Relaxed surfaces of HfBeO3 (R-3c)

Miller indices refer to the conventional cell with roughly a = 4.9 Å, c = 15.0 Å. A slab's termination, or an adsorbate's site, needn't be the most stable one. Unless it was free, the lattice is the bulk crystal's, which may come from another functional.

A (01-12) slab (6 Be, 6 Hf and 18 O atoms), relaxed in r2SCAN:
30
Lattice="4.9264 0 0 0 5.7266 0 0 0 26.1088" pbc="T T F"
O 3.616 3.746 7.702
Be 0.135 3.729 8.043
O 1.074 4.966 8.458
O 0.831 2.419 8.584
Hf 2.495 3.6 9.241
Hf 0.092 0.732 9.44
O 3.231 1.677 9.907
O 4.011 4.728 10.192
O 0.955 1.102 11.184
Be 2.528 1.082 11.165
O 1.521 4.006 11.217
Be 4.902 4.021 11.245
O 3.252 0.472 12.385
O 4.137 3.278 12.383
Hf 0 1.489 13.054
Hf 2.463 4.352 13.054
O 1.675 2.505 13.723
O 0.789 5.426 13.726
Be 2.398 1.896 14.944
O 3.972 1.875 14.925
Be 0.024 4.683 14.864
O 3.405 4.698 14.892
O 0.915 3.976 15.917
O 1.695 1.3 16.202
Hf 4.834 2.245 16.669
Hf 2.431 5.104 16.868
O 4.095 0.558 17.525
O 3.852 3.738 17.651
Be 4.791 4.975 18.066
O 1.311 4.958 18.407

A (10-14) slab (8 Be, 8 Hf and 24 O atoms), relaxed in r2SCAN:
40
Lattice="4.9264 0 0 0 7.554 0 0 0 25.1923" pbc="T T F"
O 0.846 1.425 7.545
O 4.081 5.202 7.545
Be 0.001 2.466 8.242
Be 4.925 6.243 8.242
O 3.358 2.463 8.272
O 1.569 6.24 8.272
Hf 2.311 0.653 8.505
Hf 2.615 4.43 8.505
O 0.758 3.476 9.221
O 4.168 7.253 9.221
O 1.682 0.877 10.377
O 3.244 4.654 10.377
Hf 0.077 3.699 11.132
Hf 4.849 7.476 11.132
O 4.02 1.862 11.205
O 0.906 5.639 11.205
Be 2.477 1.855 11.302
Be 2.449 5.632 11.302
O 1.701 2.907 12.119
O 3.226 6.684 12.119
O 0.763 0.306 13.073
O 4.164 4.083 13.073
Be 4.912 1.358 13.89
Be 0.014 5.135 13.89
O 3.369 1.351 13.988
O 1.557 5.128 13.988
Hf 2.54 3.29 14.06
Hf 2.386 7.067 14.06
O 0.781 2.336 14.816
O 4.145 6.113 14.816
O 3.221 3.514 15.971
O 1.705 7.291 15.971
Hf 0.152 2.56 16.687
Hf 4.774 6.337 16.687
O 4.032 0.75 16.92
O 0.894 4.527 16.92
Be 2.462 0.746 16.951
Be 2.464 4.523 16.951
O 1.618 1.788 17.647
O 3.309 5.565 17.647

A (11-23) slab (20 Be, 20 Hf and 60 O atoms), relaxed in r2SCAN:
100
Lattice="8.5327 0 0 -2.8442 11.0944 0 0 0 26.0351" pbc="T T F"
O 5.626 6.909 8.147
O 7.025 1.206 8.182
O 1.798 1.395 8.332
Be 1.862 9.661 8.332
O 0.143 6.441 8.416
O 0.365 9.209 8.395
Be 2.542 2.792 8.457
O 1.401 3.827 8.506
O 4.572 0.11 8.581
Hf 5.156 4.974 8.593
O 3.349 5.986 8.646
Hf -0.1 2.335 8.747
O 7.035 3.979 8.741
Hf -1.174 7.875 8.704
O 4.012 3.299 8.763
O 3.018 8.732 8.792
Be 4.014 7.443 8.879
O -2.044 9.76 8.892
Be 5.738 1.023 8.986
Hf -0.222 10.928 9.421
Hf 1.517 5.59 9.529
Be 7.198 4.52 10.184
Be 5.797 10.142 10.208
O 5.68 1.766 10.469
O 4.421 7.516 10.492
O 5.668 4.927 10.571
O 0.055 1.872 10.675
O -1.229 7.475 10.678
O 2.752 1.727 10.754
O 1.497 7.306 10.813
O 4.374 10.394 10.814
O -0.038 4.755 10.935
Hf 2.874 8.898 10.86
Hf 4.147 3.075 10.953
O 1.312 10.22 11.018
O 2.846 4.669 11.077
O -1.47 10.487 11.074
Be 0.139 7.685 11.439
Be 1.399 2.047 11.469
Hf 5.686 6.757 11.845
Hf 7.024 1.058 11.897
Be 2.831 5.467 12.384
Be 1.349 10.97 12.356
O 1.406 2.804 12.838
O 6.964 2.995 12.782
O 0.045 8.384 12.814
O 5.599 8.502 12.842
O 4.322 2.888 12.993
Hf 0 4.375 13.018
O 4.21 5.862 13.042
O 2.993 8.509 12.968
Hf -1.422 9.922 13.018
O 5.54 0.241 13.067
O 2.933 0.248 13.193
O -0.045 0.367 13.221
O -1.406 5.947 13.197
O 1.569 5.755 13.253
Be 5.702 3.283 13.651
Be 4.34 8.874 13.679
Hf 1.509 7.692 14.138
Hf 2.846 1.993 14.19
Be -0.139 1.065 14.596
Be -1.399 6.703 14.566
O 5.687 4.081 14.958
O -1.374 9.357 14.962
O 4.377 9.624 15.017
O 0.038 3.995 15.1
Hf 4.385 5.675 15.082
O 7.036 1.444 15.222
O 1.315 9.451 15.221
Hf 2.814 10.946 15.175
O 5.781 7.023 15.281
O 1.229 1.275 15.357
O -0.055 6.878 15.36
O 4.112 1.235 15.543
O 2.865 3.824 15.464
O 2.853 6.984 15.567
Be -0.109 9.703 15.827
Be 1.335 4.23 15.851
Hf 7.016 3.16 16.506
Hf 5.911 8.917 16.615
Be 2.795 7.727 17.05
O -0.8 10.085 17.144
O 5.515 0.018 17.243
Be 4.519 1.307 17.156
Hf 1.174 0.875 17.331
O 1.498 4.771 17.294
O 4.521 5.451 17.272
Hf 0.1 6.415 17.288
O 5.183 2.764 17.389
Hf 3.377 3.776 17.442
O 7.132 4.923 17.529
O 3.961 8.64 17.454
O -0.143 2.309 17.619
Be 5.991 5.958 17.578
O 5.324 10.635 17.64
O -1.798 7.355 17.703
Be 3.827 10.183 17.703
O 2.907 1.841 17.888
O 1.508 7.544 17.853

A (10-10) slab (16 Be, 16 Hf and 48 O atoms), relaxed in r2SCAN:
80
Lattice="4.9264 0 0 0 14.9109 0 0 0 25.1076" pbc="T T F"
O 1.382 1.749 7.488
O 3.973 3.208 7.519
O 3.545 9.205 7.488
O 0.954 10.663 7.519
O 1.556 5.617 7.64
O 3.37 13.073 7.64
Be 4.853 1.895 7.738
Be 0.073 9.35 7.738
Hf 4.854 4.848 8.276
Hf 0.072 12.303 8.276
Be 2.252 6.285 8.826
Be 2.674 13.74 8.826
O 4.101 1.07 8.868
Hf 2.518 2.404 8.857
O 0.825 8.525 8.868
Hf 2.409 9.86 8.857
O 3.798 6.414 8.971
O 1.128 13.869 8.971
O 0.978 3.652 9.481
O 3.949 11.108 9.481
O 3.54 3.888 10.246
O 1.49 6.205 10.23
O 1.387 11.344 10.246
O 3.436 13.661 10.23
Hf 0.106 0.102 10.442
Hf 4.821 7.557 10.442
O 1.788 1.286 10.516
O 3.139 8.741 10.516
Be 0.056 3.558 10.695
Be 4.87 11.014 10.695
Hf 2.443 4.988 11.643
Hf 2.484 12.443 11.643
Be 2.509 1.337 11.887
O 4.078 1.316 11.866
O 4.128 6.219 11.904
O 0.848 8.771 11.866
Be 2.418 8.793 11.887
O 0.798 13.675 11.904
O 0.798 3.734 12.012
O 4.129 11.189 12.012
O 3.261 3.722 13.095
O 1.665 11.177 13.095
O 1.665 1.236 13.204
Be 0.046 6.118 13.221
O 1.615 6.14 13.242
O 3.261 8.692 13.204
O 3.311 13.595 13.242
Be 4.881 13.574 13.221
Hf 4.906 2.468 13.464
Hf 0.02 9.923 13.464
Be 2.519 3.897 14.413
Be 2.407 11.353 14.413
O 4.251 6.17 14.592
O 0.675 13.625 14.592
Hf 2.569 7.353 14.665
Hf 2.357 14.809 14.665
O 3.953 1.25 14.877
O 1.076 3.567 14.862
O 0.973 8.706 14.877
O 3.85 11.022 14.862
O 3.441 3.803 15.627
O 1.486 11.259 15.627
O 1.335 1.042 16.137
O 3.591 8.497 16.137
O 1.638 6.386 16.24
O 3.288 13.841 16.24
Be 4.715 1.171 16.282
Hf 0.055 5.051 16.251
Be 0.211 8.626 16.282
Hf 4.872 12.507 16.251
Hf 2.391 2.608 16.832
Hf 2.535 10.063 16.832
Be 2.39 5.56 17.369
Be 2.536 13.016 17.369
O 4.019 1.838 17.468
O 0.907 9.294 17.468
O 1.51 4.248 17.589
O 3.845 5.706 17.62
O 3.417 11.703 17.589
O 1.082 13.162 17.62
